Relaxed structures: amorphous SiO2/HfO2 with an oxide layer of 75% Yb and 25% P

Each slab has the added oxide between SiO2 below and HfO2 above. Learned potentials melted, quenched and relaxed it. DFT then relaxed only its middle, for up to 12 steps.

A slab (Hf24O110P2Si24Yb6), relaxed in r2SCAN:
166
Lattice="10.5 0 0 0 10.5 0 0 0 29" pbc="T T F"
O 1.223 1.496 5.101
O 0.797 4.043 5.094
O 8.543 4.627 5.07
O 10.306 6.548 5.092
O 5.775 4.204 5.331
O 3.434 2.932 5.386
O 0.224 9.252 5.43
Si 10.056 5 5.575
Si 1.808 2.898 5.71
Si 1.114 0.074 5.883
Si 7.151 4.893 5.894
O 6.842 6.506 5.926
O 2.092 7.518 5.922
O 2.669 10.062 5.936
Si 0.482 7.724 5.974
O 4.549 8.046 6.232
Si 4.738 3.371 6.288
Si 3.081 8.616 6.57
Si 5.918 7.465 6.863
O 5.706 2.26 7.059
O 10.038 4.964 7.206
O 0.391 0.531 7.251
O 1.788 3.089 7.348
O 7.397 4.171 7.341
O 6.677 8.809 7.345
O 8.363 1.619 7.436
O 4.088 4.281 7.485
O 0.072 7.45 7.55
Si 7.131 2.637 7.825
Si 9.507 0.617 8.058
O 2.691 8.867 8.135
Si 2.647 4.184 8.22
O 1.87 5.605 8.21
Si 0.286 5.98 8.23
O 5.611 6.534 8.156
O 8.942 9.605 8.163
Si 7.537 9.067 8.691
O 7.029 2.703 9.449
O 9.763 1.157 9.529
O 6.864 10.367 9.453
O 7.451 7.739 9.607
Si 2.876 9.546 9.563
O 2.806 3.652 9.71
Si 6.242 6.584 9.684
O 2.262 0.471 9.776
O 10.324 5.986 9.778
O 4.477 9.541 9.998
O 6.892 5.198 10.137
Si 5.616 0.17 10.413
Si 7.412 3.753 10.645
O 9.062 3.859 10.603
O 4.905 1.531 10.708
O 5.189 6.998 10.823
O 2.368 8.536 10.825
Yb 2.916 2.071 10.946
Si 9.91 0.706 11.031
Si 10.051 5.028 11.04
O 10.468 9.696 11.244
O 0.511 1.746 11.588
O 0.862 4.318 11.728
O 8.478 0.782 11.802
O 6.062 9.996 11.904
Yb 4.396 8.382 11.996
Si 1.274 9.078 11.972
O 7.096 3.393 12.171
O 9.537 5.877 12.34
Si 0.759 2.99 12.649
O 0.836 7.743 12.777
Si 7.413 10.484 12.758
O 2.082 10.071 12.916
O 8.11 9.058 13.137
O 2.221 2.522 13.152
Si 10.471 6.57 13.466
O 10.161 2.722 13.776
O 7.123 0.888 14.019
Yb 8.036 2.828 13.986
O 4.536 7.81 13.988
Yb 1.361 0.97 14.521
O 0.899 5.723 14.465
O 9.367 7.244 14.497
Si 8.915 8.817 14.501
O 9.943 10.029 14.893
O 6.121 6.19 15.074
P 4.845 6.974 15.217
O 3.197 0.285 15.428
O 3.644 6.044 15.489
O 8.138 4.268 15.55
O 7.986 8.758 15.836
O 8.644 1.785 16.217
O 1.358 2.217 16.221
Hf 1.788 6.269 16.155
Yb 7.928 6.338 16.202
O 1.038 8.038 16.401
O 4.947 7.869 16.471
Hf 8.809 10.445 16.721
P 3.82 0.353 16.767
O 5.261 10.45 16.914
Hf 8.552 3.499 17.348
O 3.719 1.76 17.494
O 1.063 4.985 17.453
O 9.228 5.429 17.642
Hf 1.78 3.144 17.8
O 6.769 4.745 17.778
O 3.052 9.976 17.848
O 10.441 10.33 17.909
O 3.505 4.372 18.05
O 7.334 7.361 18.128
Hf 5.794 8.63 18.09
O 7.371 10.01 18.084
Yb 5.293 3.283 18.271
O 2.592 7.131 18.328
Hf 1.278 8.648 18.263
O 7.314 2.333 18.492
O 10.229 2.774 18.554
O 10.465 7.524 19.154
Hf 10.416 5.605 19.27
O 5.15 7.115 19.337
Hf 6.899 5.893 19.422
O 1.955 1.951 19.484
Hf 3.512 5.802 19.467
Hf 3.492 0.691 19.584
Hf 6.898 0.767 19.581
Hf 0.071 0.998 19.575
O 5.086 1.853 19.791
O 5.268 9.844 19.837
O 5.284 4.666 20
O 1.719 4.874 20.026
O 1.649 9.961 19.997
O 8.787 0.184 20.09
O 8.649 4.924 20.061
O 3.476 0.708 21.647
O 6.981 0.708 21.647
O 10.469 0.711 21.652
O 3.485 5.963 21.652
O 6.98 5.961 21.656
O 10.479 5.963 21.661
O 3.48 3.434 21.838
O 6.979 3.433 21.847
O 10.477 3.437 21.85
O 3.476 8.683 21.846
O 6.979 8.68 21.848
O 10.475 8.683 21.853
Hf 1.73 4.553 22.136
Hf 5.23 4.552 22.135
Hf 8.727 4.553 22.142
Hf 1.726 9.8 22.135
Hf 5.228 9.796 22.129
Hf 8.725 9.8 22.136
Hf 3.478 1.965 23.229
Hf 6.976 1.96 23.233
Hf 10.476 1.965 23.236
Hf 3.478 7.214 23.239
Hf 6.977 7.213 23.242
Hf 10.477 7.216 23.246
O 1.725 0.673 23.603
O 5.228 0.669 23.598
O 8.723 0.67 23.609
O 1.736 5.921 23.611
O 5.229 5.919 23.612
O 8.726 5.92 23.618
O 1.731 3.113 23.658
O 5.224 3.111 23.659
O 8.725 3.112 23.666
O 1.727 8.364 23.666
O 5.227 8.362 23.662
O 8.725 8.364 23.67

A slab (Hf24O110P2Si24Yb6), relaxed in r2SCAN:
166
Lattice="10.5 0 0 0 10.5 0 0 0 29" pbc="T T F"
O 4.267 8.167 5.008
O 4.216 2.88 5.137
O 5.078 5.465 5.062
O 3.462 0.288 5.251
O 9.48 2.924 5.448
O 1.594 2.156 5.53
O 6.843 3.628 5.501
O 1.657 8.867 5.647
Si 5.203 6.975 5.687
Si 3.172 1.799 5.808
Si 5.261 3.991 5.762
O 6.788 7.422 5.79
Si 3.259 9.254 5.758
O 10.28 0.239 5.884
O 8.656 5.58 5.971
O 9.494 8.159 6.02
Si 0.085 1.847 6.08
Si 8.335 3.964 6.075
Si 0.212 9.227 6.371
Si 8.275 7.118 6.452
O 4.516 6.729 7.127
O 3.715 9.208 7.329
O 3.427 1.845 7.418
O 4.916 3.97 7.374
O 0.013 2.103 7.681
O 8.313 3.641 7.656
O 0.502 9.185 7.989
O 8.092 7.309 8.072
Si 3.869 7.798 8.127
Si 4.4 2.756 8.347
Si 9.313 2.744 8.549
O 2.362 7.375 8.555
O 5.733 1.923 8.742
O 8.336 1.488 9.031
O 10.436 6.769 8.974
Si 0.974 8.015 9.011
Si 8.886 6.987 9.421
O 4.855 8.057 9.369
O 3.71 3.463 9.64
Si 6.871 1.237 9.689
O 9.912 3.543 9.8
O 6.413 10.186 9.913
O 8.415 5.659 10.208
O 8.812 8.29 10.389
O 0.915 8.68 10.494
Si 5.277 9.156 10.47
Si 9.458 4.617 10.923
O 3.94 9.966 10.924
O 6.996 1.91 11.17
Si 3.66 3.364 11.254
Si 10.014 8.916 11.288
O 4.325 1.932 11.624
O 0.092 5.274 11.801
O 5.747 8.323 11.761
O 2.149 3.295 11.856
O 9.755 10.361 11.867
O 8.634 3.789 12.102
O 4.373 4.547 12.1
Si 3.803 0.49 12.167
Si 7.521 2.66 12.468
O 2.217 0.756 12.578
O 10.12 7.926 12.646
O 6.221 6.037 13.014
Si 6.127 7.634 13.146
Si 2.074 2.311 13.155
O 6.351 3.392 13.285
O 7.712 8.067 13.271
O 4.675 0.042 13.429
Si 5.389 4.695 13.368
O 8.271 1.725 13.593
O 0.561 2.408 13.745
Yb 10.252 0.409 13.794
Yb 10.374 4.534 13.751
P 9.115 7.769 13.802
O 3.109 2.616 14.32
O 9.285 6.392 14.395
O 5.218 8.028 14.436
O 9.389 8.955 14.746
O 4.979 4.827 14.94
Si 8.373 2.206 15.242
O 2.413 10.373 15.217
O 8.913 3.757 15.254
O 1.263 5 15.286
Hf 4.515 9.895 15.288
O 1.655 7.48 15.539
O 9.373 1.012 15.673
O 6.915 2.161 15.894
O 7.412 7.356 16.142
Yb 2.502 1.956 16.249
O 6.365 9.854 16.24
P 1.44 6.148 16.293
O 4.514 1.143 16.44
Yb 5.337 6.796 16.406
Hf 5.411 3.348 16.48
Yb 8.586 5.563 16.598
Hf 1.723 9.195 16.706
Hf 8.333 9.157 16.664
O 3.831 8.666 16.889
O 0.105 6.307 17.075
O 6.358 4.937 17.192
O 2.689 5.914 17.179
O 10.292 9.113 17.16
O 3.578 3.487 17.295
O 1.885 0.545 17.711
Hf 5.973 0.553 17.891
O 7.982 0.339 17.978
O 5.872 2.526 18.359
O 8.716 4.452 18.365
O 8.443 7.969 18.352
O 1.778 8.117 18.448
O 1.03 4.172 18.468
O 5.36 7.07 18.575
Hf 2.81 4.465 18.908
Hf 10.395 8.001 19.132
O 5.429 9.551 19.074
Hf 3.642 8.116 19.161
Yb 6.853 4.243 19.391
O 0.045 2.1 19.571
Hf 8.98 0.825 19.688
Hf 1.689 0.9 19.663
Hf 6.868 7.967 19.655
O 0.041 9.994 19.743
Hf 10.063 4.255 19.765
O 10.338 6.219 19.934
O 2.768 2.662 19.999
O 3.139 6.216 19.962
O 2.894 9.758 20.119
O 8.166 2.705 20.163
O 7.546 6.165 20.16
O 7.947 9.635 20.227
O 1.352 0.923 21.737
O 6.601 0.92 21.738
O 1.352 4.421 21.739
O 6.599 4.422 21.739
O 1.351 7.922 21.737
O 6.602 7.918 21.737
O 3.879 0.922 21.938
O 9.132 0.919 21.937
O 3.879 4.425 21.938
O 9.129 4.417 21.938
O 3.88 7.923 21.936
O 9.13 7.92 21.935
Hf 2.769 2.673 22.222
Hf 8.018 2.668 22.223
Hf 2.768 6.174 22.223
Hf 8.019 6.169 22.222
Hf 2.769 9.671 22.222
Hf 8.02 9.67 22.222
Hf 0.107 0.918 23.325
Hf 5.354 0.921 23.325
Hf 0.105 4.417 23.325
Hf 5.354 4.422 23.326
Hf 0.104 7.918 23.324
Hf 5.357 7.92 23.324
O 1.403 2.67 23.695
O 6.649 2.67 23.694
O 9.461 2.667 23.75
O 1.403 6.172 23.696
O 4.212 6.175 23.749
O 6.653 6.173 23.697
O 9.462 6.168 23.747
O 1.403 9.67 23.695
O 4.211 9.671 23.749
O 6.652 9.673 23.694
O 9.461 9.668 23.749
O 4.209 2.674 23.75

A slab (Hf24O110P2Si24Yb6), relaxed in r2SCAN:
166
Lattice="10.5 0 0 0 10.5 0 0 0 29" pbc="T T F"
O 6.141 0.869 5.09
O 4.824 8.987 5.211
O 6.362 3.542 5.317
O 5.346 5.989 5.269
O 8.602 1.873 5.377
O 3.577 0.885 5.711
Si 7.016 2.098 5.717
Si 4.957 0.007 5.818
O 10.083 3.88 5.84
O 0.947 1.643 5.851
O 1.465 5.712 5.945
O 9.335 6.486 5.901
Si 5.143 7.518 5.878
Si 9.977 2.309 6.186
Si 5.979 4.816 6.247
Si 10.425 5.354 6.397
O 6.708 7.78 6.359
Si 2.174 0.802 6.531
O 1.809 9.721 6.503
O 3.753 7.246 6.742
Si 7.979 6.825 6.777
O 7.331 5.355 6.966
Si 2.366 6.455 7.096
O 6.782 2.084 7.33
O 5.356 10.391 7.416
O 5.014 4.557 7.527
O 1.222 7.476 7.641
O 9.706 1.882 7.733
Si 1.21 9.049 7.851
O 10.347 5.186 8.012
O 2.41 1.189 8.127
O 8.545 7.534 8.096
O 10.334 9.829 8.126
Si 6.513 0.741 8.187
O 2.702 5.34 8.223
O 7.905 10.429 8.206
Si 9.359 0.531 8.567
Si 4.13 4.897 8.844
O 2.066 9.402 9.209
Si 2.397 0.46 9.59
Si 10.136 5.014 9.596
O 6.132 1.124 9.672
Si 8.395 7.394 9.673
O 4.076 3.593 9.803
O 4.618 6.143 9.795
O 8.774 5.836 10.048
O 9.341 1.03 10.127
O 6.91 7.862 10.135
O 10.227 3.524 10.23
O 0.841 5.923 10.201
O 3.767 0.382 10.433
O 9.388 8.449 10.437
O 1.307 1.264 10.46
Si 10.422 2.011 10.887
Si 5.251 0.742 10.954
Si 4.141 3.373 11.441
Si 4.343 6.31 11.4
Si 1.285 6.353 11.649
O 2.818 6.886 11.645
Si 6.491 8.39 11.619
O 5.952 9.931 11.659
O 5.173 2.135 11.797
O 2.716 3.02 12.004
O 4.614 4.838 12.042
O 5.315 7.394 12.11
Si 9.415 8.562 12.059
O 0.172 7.462 12.354
O 10.297 2.119 12.53
O 7.858 8.14 12.528
O 1.181 5.227 12.783
O 9.626 9.937 12.817
Yb 1.593 3.183 13.659
O 1.765 0.877 14.119
Hf 9.585 0.868 14.22
Yb 0.696 6.588 14.383
O 7.807 1.431 14.498
O 1.009 9.014 14.453
O 3.442 9.4 14.803
P 2.081 10.085 14.831
O 3.262 3.802 14.908
O 0.66 4.678 15.172
O 10.08 2.427 15.542
O 9.539 7.383 15.473
O 4.424 5.942 15.62
P 4.167 4.434 15.939
Yb 7.437 2.878 15.97
O 5.514 3.701 16.018
O 9.353 10.041 16.006
O 1.927 7.239 16.056
Si 10.309 3.872 16.242
Yb 7.707 8.457 16.174
O 5.662 8.825 16.186
Hf 3.931 7.849 16.251
O 1.694 10.286 16.336
Hf 0.347 8.568 16.431
O 8.805 4.5 16.496
O 3.479 4.328 17.354
O 0.502 4.142 17.696
Yb 5.422 0.007 17.805
O 7.681 1.798 17.787
O 3.612 9.274 17.781
O 7.651 7.152 17.87
O 7.477 9.685 17.928
O 3.742 1.366 17.993
O 0.265 6.884 18.039
O 3.68 6.83 18.053
O 0.379 1.479 18.179
O 0.275 9.497 18.184
Hf 2.022 5.672 18.256
Hf 2.111 0.259 18.413
Hf 9.132 0.294 18.392
Hf 8.689 5.504 18.401
O 7.01 4.482 18.638
Yb 3.825 2.895 19.435
Hf 7.463 2.84 19.598
Hf 0.459 2.943 19.572
O 2.069 4.197 19.613
Hf 3.889 8.116 19.612
Hf 7.237 8.234 19.589
O 5.51 9.393 19.564
O 9.267 4.036 19.692
Hf 0.278 8.136 19.699
O 2.111 9.321 19.84
O 5.706 1.895 19.943
O 9.034 9.334 19.858
O 9.074 1.523 20.039
O 2.11 1.604 20.046
O 2.025 6.793 20.02
O 9.047 6.776 20.057
O 5.619 6.96 20.111
O 0.353 2.76 21.712
O 3.846 2.763 21.71
O 7.354 2.76 21.709
O 0.352 8.009 21.707
O 3.847 8.012 21.707
O 7.354 8.01 21.705
O 0.356 0.233 21.902
O 3.854 0.237 21.901
O 7.356 0.235 21.903
O 0.357 5.482 21.903
O 3.854 5.486 21.902
O 7.356 5.484 21.897
Hf 2.104 1.354 22.195
Hf 5.606 1.352 22.193
Hf 9.107 1.351 22.195
Hf 2.105 6.603 22.194
Hf 5.607 6.602 22.188
Hf 9.107 6.601 22.19
Hf 0.356 4.016 23.296
Hf 3.855 4.019 23.294
Hf 7.357 4.018 23.29
Hf 0.355 9.265 23.292
Hf 3.854 9.268 23.291
Hf 7.356 9.264 23.29
O 2.104 2.727 23.667
O 5.604 2.727 23.661
O 9.106 2.724 23.665
O 2.107 5.169 23.723
O 5.608 5.168 23.717
O 9.104 5.167 23.719
O 2.103 7.976 23.663
O 5.605 7.976 23.656
O 9.104 7.973 23.66
O 2.106 10.418 23.721
O 5.605 10.416 23.72
O 9.106 10.415 23.722

A slab (Hf24O110P2Si24Yb6), relaxed in r2SCAN:
166
Lattice="10.5 0 0 0 10.5 0 0 0 29" pbc="T T F"
O 1.266 4.502 5.072
O 9.204 5.132 5.249
O 0.423 7.21 5.181
O 2.024 1.841 5.398
O 6.231 4.824 5.437
O 7.524 7.031 5.506
O 1.295 9.807 5.466
Si 0.225 5.643 5.637
O 9.134 9.117 5.62
O 6.347 9.361 5.587
O 3.734 3.728 5.781
Si 7.704 5.474 5.844
Si 2.143 3.384 5.901
Si 0.193 8.676 5.906
O 3.873 10.435 5.989
Si 2.305 0.413 6.131
Si 7.675 8.526 6.067
Si 4.957 4.532 6.466
Si 5.14 9.681 6.662
O 4.251 5.845 7.104
O 0.579 5.734 7.231
O 1.551 3.405 7.443
O 7.866 5.01 7.392
O 4.654 8.32 7.402
O 0.396 8.59 7.497
O 2.048 0.667 7.715
O 5.615 3.677 7.683
O 7.579 8.41 7.693
O 5.914 10.472 7.864
O 7.849 2.363 8.132
Si 7.139 3.821 8.212
Si 4.088 7.032 8.192
Si 1.022 4.642 8.355
O 2.556 7.418 8.542
Si 7.001 9.549 8.687
Si 1.189 8.236 8.845
O 10.358 1.416 8.988
O 8.291 10.441 9.04
Si 1.332 0.731 9.144
Si 8.749 1.469 9.226
O 2.396 4.907 9.197
O 10.374 4.396 9.504
O 4.643 6.366 9.56
O 1.314 9.667 9.623
O 6.783 3.948 9.801
O 0.544 7.236 9.925
O 6.174 9.339 10.075
O 2.24 1.566 10.191
Si 3.551 5.336 10.25
O 5.446 1.507 10.455
Si 5.697 3.128 10.734
O 8.482 1.889 10.769
O 4.338 4.021 10.779
Si 5.82 0.037 11.148
Si 10.378 4.372 11.17
O 2.757 6.211 11.358
Si 1.252 6.851 11.354
O 1.035 3.366 11.635
Si 1.93 2.034 11.725
O 8.937 4.099 11.819
O 0.243 5.754 11.898
O 4.487 9.911 12.009
Si 8.086 2.759 12.102
O 6.978 0.178 12.207
O 6.479 3.122 12.169
O 0.946 0.883 12.317
O 1.315 8.161 12.252
O 3.147 2.195 12.751
Hf 0.898 9.727 13.221
P 4.51 9.625 13.547
O 8.395 2.252 13.622
O 9.445 9.749 13.701
O 9.253 7.255 13.893
O 5.237 8.391 13.967
O 2.988 9.706 14.015
Yb 7.569 0.248 14.178
O 5.237 0.318 14.222
Yb 4.103 2.112 14.546
O 9.935 4.739 14.864
Si 9.436 8.555 14.948
Si 9.111 6.115 15.052
O 0.607 9.185 15.238
O 4.685 6.013 15.319
O 3.106 4.021 15.447
O 5.509 3.581 15.457
O 7.591 5.733 15.478
O 7.911 8.936 15.514
Yb 8.271 3.333 15.577
P 4.479 4.64 15.874
Yb 6.124 7.528 15.882
O 7.269 1.462 15.971
O 3.263 1.001 16.141
O 9.84 7.209 16.133
Yb 0.985 4.088 16.227
Hf 2.367 9.59 16.195
O 10.139 2.422 16.308
O 3.792 8.309 16.383
O 4.47 4.829 17.43
O 9.607 4.954 17.567
O 1.606 8.104 17.616
O 5.245 0.058 17.777
O 8.993 0.112 17.821
O 1.674 0.169 17.849
O 1.841 2.759 17.797
O 1.765 5.512 17.752
Hf 7.041 1.076 17.872
Hf 3.461 6.914 17.899
O 5.471 7.374 17.978
Hf 10.471 1.569 18.115
Hf 10.386 6.85 18.141
Hf 3.674 1.454 18.198
O 5.578 2.491 18.339
O 8.337 2.586 18.368
O 8.57 7.692 18.485
Hf 8.92 4.232 19.314
Yb 5.276 9.113 19.31
Hf 1.837 4.124 19.359
Hf 5.171 4.192 19.357
Hf 1.764 9.337 19.413
Hf 8.964 9.364 19.402
O 3.381 8.109 19.458
O 0.085 2.986 19.555
O 3.512 2.953 19.624
O 7.03 4.988 19.73
O 0.171 8.185 19.693
O 7.129 10.371 19.723
O 3.497 0.191 19.785
O 0.072 5.52 19.845
O 3.583 5.477 19.764
O 0.087 0.227 19.863
O 1.822 4.236 21.478
O 5.325 4.227 21.481
O 8.821 4.231 21.478
O 1.817 9.482 21.477
O 5.323 9.478 21.483
O 8.813 9.481 21.481
O 1.822 1.506 21.679
O 5.322 1.503 21.686
O 8.82 1.506 21.682
O 1.82 6.758 21.663
O 5.319 6.752 21.671
O 8.817 6.756 21.668
Hf 0.069 0.392 21.967
Hf 3.57 0.392 21.973
Hf 7.071 0.389 21.974
Hf 0.068 5.641 21.956
Hf 3.567 5.639 21.961
Hf 7.069 5.637 21.961
Hf 1.822 2.978 23.064
Hf 5.324 2.974 23.068
Hf 8.823 2.977 23.066
Hf 1.818 8.222 23.057
Hf 5.32 8.219 23.061
Hf 8.818 8.22 23.06
O 0.071 4.266 23.429
O 3.569 4.265 23.433
O 7.074 4.264 23.436
O 0.065 9.511 23.432
O 3.564 9.51 23.435
O 7.067 9.508 23.441
O 0.073 1.826 23.494
O 3.571 1.826 23.5
O 7.073 1.824 23.502
O 0.07 7.07 23.483
O 3.566 7.07 23.487
O 7.069 7.068 23.488

A slab (Hf24O110P2Si24Yb6), relaxed in r2SCAN:
166
Lattice="10.5 0 0 0 10.5 0 0 0 30" pbc="T T F"
O 4.432 2.27 5.458
O 1.666 3.479 5.575
O 6.175 0.134 5.744
O 9.395 3.806 5.803
O 7.003 2.709 5.876
O 8.606 9.774 6.127
Si 5.783 1.675 6.185
Si 3.135 2.977 6.191
O 7.207 5.324 6.418
O 6.801 7.912 6.4
Si 0.353 3.848 6.527
Si 7.929 3.869 6.529
O 0.163 8.031 6.45
Si 7.053 9.508 6.57
O 0.58 0.2 6.684
O 3.737 4.37 6.756
O 2.503 6.864 6.903
Si 10.016 9.482 6.867
O 0.433 5.36 7.143
O 2.725 1.775 7.197
Si 6.63 6.561 7.305
Si 0.928 6.899 7.356
Si 3.577 5.791 7.502
O 5.041 6.431 7.594
Si 1.262 1.297 7.686
O 0.365 2.667 7.673
O 5.627 1.62 7.82
O 8.175 3.65 8.116
O 6.676 9.743 8.143
O 9.646 9.429 8.435
O 7.392 6.573 8.75
Si 6.426 0.661 8.877
O 2.892 5.455 8.934
O 0.65 7.372 8.912
O 1.536 0.612 9.115
O 7.923 1.244 9.14
Si 8.418 2.775 9.431
Si 10.214 8.515 9.645
O 9.321 5.555 10.026
O 9.933 3.039 10.063
Si 8.103 6.611 10.157
O 5.601 0.406 10.253
O 8.915 7.977 10.447
O 7.427 3.42 10.539
Si 2.92 4.792 10.47
Si 1.66 0.028 10.591
O 0.559 9.361 10.74
O 3.149 9.938 10.677
Si 10.232 4.5 10.796
O 3.063 3.204 10.869
O 1.294 4.962 10.93
O 4.287 5.399 11.203
O 6.916 6.356 11.191
Si 4.523 10.441 11.388
O 1.467 1.24 11.694
Si 5.719 5.648 12.032
Si 7.823 3.51 12.114
Si 2.761 2.219 12.168
O 9.414 4.312 12.239
O 4.066 1.243 12.286
O 5.002 9.18 12.268
O 8.352 2.127 12.674
O 6.514 4.339 12.664
O 5.371 6.681 13.203
Yb 10.293 2.359 13.428
Si 4.583 8.102 13.445
O 2.188 2.898 13.522
O 3.04 7.77 13.648
O 0.346 0.634 14.431
O 5.284 8.753 14.759
O 7.004 1.563 14.903
O 9.198 3.055 15.159
Yb 1.934 7.177 15.369
P 7.775 2.661 15.59
O 6.842 3.907 15.563
O 1.31 5.091 15.565
O 1.796 9.437 15.635
P 0.453 10.276 15.667
O 9.802 9.316 15.751
Yb 2.724 3.384 15.938
Si 5.791 8.645 16.276
O 3.743 1.463 16.41
O 6.459 7.203 16.601
O 7.101 9.571 16.587
Yb 5.901 0.922 16.706
O 3.519 7.16 16.668
O 8.536 5.664 16.773
O 0.765 0.64 16.912
O 4.255 4.684 16.853
Hf 6.568 5.216 17.018
O 0.399 7.084 17.031
Yb 8.729 7.994 16.986
O 7.831 2.167 17.058
Hf 10.447 5.024 17.135
O 4.695 9.527 17.149
Hf 2.809 10.338 17.258
O 1.314 3.379 17.506
Si 3.828 6.018 17.747
O 6.719 4.069 18.596
O 5.244 6.211 18.628
O 9.561 3.487 18.74
O 2.191 8.957 18.686
O 6.14 1.269 18.804
O 2.534 5.895 18.762
O 2.436 1.005 18.873
O 10.001 5.915 18.943
O 9.466 8.578 18.866
Hf 0.682 2.088 19.03
O 9.446 0.935 19.06
Hf 7.887 2.336 19.168
Hf 0.729 7.6 19.225
Yb 5.761 7.679 20.238
O 7.252 9.215 20.247
O 4.396 9.27 20.213
O 4.276 3.816 20.31
O 1.001 3.695 20.354
Hf 9.233 9.96 20.404
Hf 5.788 0.242 20.479
Hf 6.07 4.686 20.483
Hf 9.731 4.735 20.472
Hf 2.441 10.208 20.465
Hf 2.693 4.896 20.557
O 7.866 3.693 20.742
O 0.626 9.025 20.692
O 0.806 1.074 20.889
O 7.699 1.097 20.94
O 7.342 6.298 20.851
O 4.062 1.076 21.048
O 0.802 6.269 20.954
O 4.245 6.307 21.028
O 2.429 5.086 22.581
O 5.928 5.089 22.579
O 9.437 5.088 22.581
O 2.43 10.337 22.58
O 5.931 10.341 22.58
O 9.437 10.336 22.581
O 2.429 2.365 22.776
O 5.926 2.368 22.773
O 9.427 2.365 22.778
O 2.426 7.615 22.78
O 5.925 7.616 22.777
O 9.423 7.614 22.779
Hf 0.678 1.252 23.064
Hf 4.177 1.253 23.064
Hf 7.675 1.255 23.065
Hf 0.675 6.502 23.067
Hf 4.175 6.504 23.066
Hf 7.674 6.503 23.067
Hf 2.429 3.838 24.165
Hf 5.926 3.839 24.164
Hf 9.43 3.838 24.165
Hf 2.427 9.089 24.166
Hf 5.926 9.089 24.165
Hf 9.427 9.088 24.166
O 0.679 5.133 24.54
O 4.176 5.134 24.538
O 7.678 5.133 24.536
O 0.678 10.382 24.538
O 4.176 10.384 24.537
O 7.678 10.383 24.535
O 0.678 2.692 24.588
O 4.179 2.693 24.59
O 7.675 2.693 24.589
O 0.674 7.942 24.59
O 4.177 7.944 24.591
O 7.672 7.942 24.593
